Relaxed structures from a DFT study of Mn at the Σ5 (310)[001] symmetric tilt grain boundary in fcc Cu

They can include metastable forms and reference structures, such as a clean host or a free molecule. Learned potentials proposed many of the starting structures, and made any amorphous part.

A bicrystal and its third vector (Cu159Mn, net moment 4.4 μB), relaxed in r2SCAN:
160
Lattice="7.1513 5.6536 0 -7.1513 5.6536 0 0 0 23.1697" pbc="T T T"
Cu 0.9 0.916 0
Cu -4.466 4.732 0
Cu -0.89 4.732 0
Cu 2.686 4.734 0
Cu -2.678 6.569 0
Cu 0.896 6.57 0
Cu 4.473 6.571 0
Cu -0.89 10.388 0
Cu -2.678 3.149 1.143
Cu 0.898 3.148 1.143
Cu -2.678 8.802 1.144
Cu 0.897 8.802 1.143
Cu -0.889 1.421 1.551
Cu -4.465 7.074 1.553
Cu -0.891 7.074 1.553
Cu 2.684 7.075 1.551
Cu -6.254 5.372 2.089
Cu -2.679 5.371 2.089
Cu 0.896 5.371 2.089
Cu 4.472 5.372 2.087
Cu -4.466 3.71 2.691
Cu -0.89 3.71 2.691
Cu 2.685 3.71 2.691
Cu -0.89 9.364 2.691
Cu 0.897 1.968 3.275
Cu -2.679 7.62 3.276
Cu 0.896 7.621 3.274
Cu 4.472 7.62 3.273
Cu -4.466 5.944 3.809
Cu -0.892 5.943 3.809
Cu 2.684 5.944 3.806
Cu 6.261 5.944 3.806
Cu -2.679 4.248 4.368
Cu 0.895 4.25 4.368
Cu 4.472 4.249 4.364
Cu 0.898 9.903 4.368
Cu -0.892 2.549 4.946
Cu 2.685 2.548 4.947
Cu -0.891 8.202 4.947
Cu 2.686 8.203 4.946
Cu 0.896 0.847 5.51
Cu -2.68 6.498 5.513
Cu 0.895 6.5 5.51
Cu 4.471 6.499 5.508
Cu -4.463 4.811 6.065
Cu -0.895 4.811 6.065
Cu 2.687 4.81 6.057
Cu -0.894 10.463 6.056
Cu -2.68 3.11 6.628
Cu 0.893 3.109 6.624
Cu -2.68 8.76 6.621
Cu 0.898 8.762 6.623
Cu -0.898 1.405 7.2
Cu -4.464 7.062 7.206
Cu -0.895 7.062 7.206
Cu 2.689 7.059 7.2
Cu -6.255 5.367 7.755
Cu -2.68 5.371 7.779
Cu 0.894 5.367 7.755
Cu 4.471 5.36 7.766
Cu -4.462 3.688 8.303
Cu -0.898 3.688 8.303
Cu 2.686 3.691 8.291
Cu -0.894 9.345 8.291
Cu 0.887 1.944 8.867
Cu -2.681 7.616 8.896
Cu 0.903 7.598 8.866
Cu 4.471 7.594 8.885
Cu -4.47 5.947 9.494
Cu -0.889 5.947 9.494
Cu 2.685 5.932 9.477
Cu 6.256 5.931 9.478
Cu -2.681 4.222 10.038
Cu 0.887 4.247 9.994
Cu 0.902 9.901 9.994
Cu 4.47 4.235 10.051
Cu -0.884 2.489 10.436
Cu 2.638 2.54 10.43
Cu 2.674 8.143 10.436
Cu -0.848 8.194 10.43
Cu 0.925 0.928 11.584
Cu -4.498 4.696 11.582
Cu -0.862 4.696 11.583
Cu 2.654 4.762 11.583
Mn -2.68 6.607 11.584
Cu 0.865 6.581 11.583
Cu 4.471 6.573 11.583
Cu -0.863 10.415 11.583
Cu -0.882 2.489 12.733
Cu 2.64 2.542 12.74
Cu 2.674 8.143 12.733
Cu -0.847 8.195 12.74
Cu -2.68 4.221 13.127
Cu 4.472 4.235 13.116
Cu 0.888 4.247 13.171
Cu 0.904 9.901 13.171
Cu -4.47 5.946 13.673
Cu -0.89 5.945 13.674
Cu 2.686 5.93 13.691
Cu 6.258 5.93 13.691
Cu 0.889 1.945 14.301
Cu -2.679 7.617 14.272
Cu 0.904 7.598 14.301
Cu 4.472 7.594 14.282
Cu -4.461 3.688 14.865
Cu -0.898 3.688 14.865
Cu 2.686 3.691 14.878
Cu -0.894 9.345 14.878
Cu -6.253 5.367 15.412
Cu -2.679 5.371 15.388
Cu 0.895 5.367 15.412
Cu 4.472 5.361 15.401
Cu -0.897 1.405 15.968
Cu -4.464 7.061 15.962
Cu -0.895 7.061 15.961
Cu 2.69 7.059 15.968
Cu -2.679 3.11 16.54
Cu 0.895 3.109 16.545
Cu -2.679 8.761 16.547
Cu 0.899 8.763 16.544
Cu -4.463 4.811 17.104
Cu -0.896 4.811 17.104
Cu 2.687 4.81 17.113
Cu -0.894 10.464 17.113
Cu 0.898 0.847 17.657
Cu -2.679 6.498 17.654
Cu 0.897 6.5 17.657
Cu 4.473 6.499 17.66
Cu -0.892 2.549 18.223
Cu 2.685 2.548 18.221
Cu -0.891 8.201 18.221
Cu 2.686 8.203 18.223
Cu -2.678 4.249 18.801
Cu 0.896 4.25 18.8
Cu 4.473 4.25 18.805
Cu 0.899 9.904 18.8
Cu -4.466 5.943 19.36
Cu -0.891 5.943 19.36
Cu 2.684 5.944 19.363
Cu 6.261 5.944 19.363
Cu 0.898 1.968 19.894
Cu -2.678 7.621 19.893
Cu 0.897 7.621 19.894
Cu 4.473 7.621 19.896
Cu -4.466 3.71 20.479
Cu -0.891 3.71 20.479
Cu 2.684 3.71 20.478
Cu -0.89 9.364 20.478
Cu -6.253 5.372 21.08
Cu -2.678 5.372 21.079
Cu 0.897 5.372 21.08
Cu 4.474 5.372 21.081
Cu -0.889 1.421 21.618
Cu -4.465 7.074 21.616
Cu -0.891 7.074 21.616
Cu 2.684 7.075 21.618
Cu -2.678 3.149 22.026
Cu 0.898 3.148 22.026
Cu -2.678 8.802 22.025
Cu 0.897 8.802 22.026

A bicrystal and its third vector (Cu79Mn, net moment 4.4 μB), relaxed in r2SCAN:
80
Lattice="3.5757 5.6536 0.0001 -3.5757 5.6536 0.0001 0 0.0004 23.2025" pbc="T T T"
Cu -0.893 4.721 0.001
Cu 2.684 4.721 0.001
Cu -2.68 6.56 0.001
Cu 0.896 6.559 0.001
Cu 0.895 3.14 1.145
Cu 0.896 8.793 1.145
Cu -0.892 1.412 1.554
Cu -0.892 7.066 1.554
Cu -2.68 5.364 2.09
Cu 0.895 5.364 2.09
Cu -0.892 3.704 2.694
Cu -0.893 9.357 2.694
Cu 0.895 1.961 3.277
Cu 0.895 7.617 3.278
Cu -0.892 5.94 3.81
Cu 2.683 5.94 3.81
Cu -2.68 4.247 4.37
Cu 0.896 4.248 4.371
Cu -0.891 2.547 4.951
Cu -0.894 8.201 4.951
Cu -2.68 6.497 5.516
Cu 0.896 6.501 5.516
Cu -0.893 4.812 6.064
Cu 2.684 4.812 6.064
Cu 0.895 3.109 6.633
Cu 0.896 8.769 6.624
Cu -0.887 1.409 7.208
Cu -0.897 7.063 7.208
Cu -2.68 5.376 7.778
Cu 0.895 5.366 7.763
Cu -0.894 3.696 8.302
Cu -0.89 9.35 8.302
Cu 0.896 1.948 8.91
Cu 0.896 7.615 8.852
Cu -0.861 5.947 9.499
Cu 2.653 5.947 9.499
Cu 0.896 4.212 10.022
Cu -2.68 4.283 10.031
Cu -0.948 2.532 10.442
Cu -0.835 8.187 10.442
Cu -0.861 4.722 11.602
Cu 2.653 4.724 11.602
Mn -2.678 6.625 11.602
Cu 0.896 6.579 11.603
Cu -0.948 2.532 12.762
Cu -0.835 8.187 12.762
Cu 0.896 4.212 13.184
Cu -2.68 4.282 13.173
Cu -0.861 5.948 13.705
Cu 2.654 5.947 13.706
Cu 0.896 1.949 14.295
Cu 0.896 7.616 14.352
Cu -0.894 3.697 14.903
Cu -0.89 9.35 14.903
Cu -2.68 5.376 15.427
Cu 0.896 5.366 15.442
Cu -0.886 1.409 15.997
Cu -0.897 7.063 15.997
Cu 0.896 3.109 16.572
Cu 0.896 8.769 16.581
Cu -0.893 4.812 17.141
Cu 2.684 4.812 17.141
Cu -2.679 6.498 17.689
Cu 0.896 6.501 17.689
Cu -0.89 2.547 18.253
Cu -0.893 8.201 18.253
Cu -2.68 4.247 18.835
Cu 0.896 4.249 18.833
Cu -0.892 5.941 19.394
Cu 2.684 5.941 19.394
Cu 0.896 1.962 19.927
Cu 0.896 7.617 19.926
Cu -0.891 3.704 20.511
Cu -0.893 9.358 20.511
Cu -2.68 5.365 21.114
Cu 0.896 5.365 21.114
Cu -0.892 1.413 21.65
Cu -0.892 7.067 21.65
Cu 0.896 3.141 22.059
Cu 0.896 8.794 22.06

A bicrystal and its third vector (Cu39Mn, net moment 4.3 μB), relaxed in r2SCAN:
40
Lattice="3.5757 0 0 0 5.6536 0.0002 0.0001 0.0007 23.2542" pbc="T T T"
Cu 0.895 0.901 -0.001
Cu 2.683 4.714 -0.001
Cu 0.894 3.136 1.143
Cu 2.682 1.411 1.552
Cu 0.894 5.363 2.088
Cu 2.682 3.702 2.693
Cu 0.894 1.962 3.279
Cu 2.682 0.287 3.81
Cu 0.894 4.249 4.369
Cu 2.682 2.549 4.955
Cu 0.894 0.848 5.518
Cu 2.682 4.816 6.065
Cu 0.894 3.117 6.63
Cu 2.682 1.412 7.212
Cu 0.894 5.376 7.775
Cu 2.682 3.703 8.302
Cu 0.895 1.964 8.885
Cu 2.682 0.299 9.509
Cu 0.895 4.257 10.031
Cu 2.683 2.555 10.451
Mn 0.896 0.968 11.626
Cu 2.683 4.707 11.627
Cu 2.684 2.555 12.802
Cu 0.896 4.257 13.222
Cu 2.684 0.299 13.745
Cu 0.896 1.964 14.368
Cu 2.684 3.703 14.951
Cu 0.896 5.377 15.479
Cu 2.684 1.413 16.041
Cu 0.896 3.118 16.623
Cu 2.684 4.817 17.188
Cu 0.896 0.849 17.735
Cu 2.684 2.55 18.298
Cu 0.896 4.251 18.883
Cu 2.684 0.289 19.443
Cu 0.896 1.964 19.974
Cu 2.684 3.704 20.56
Cu 0.896 5.365 21.164
Cu 2.683 1.413 21.701
Cu 0.896 3.138 22.11
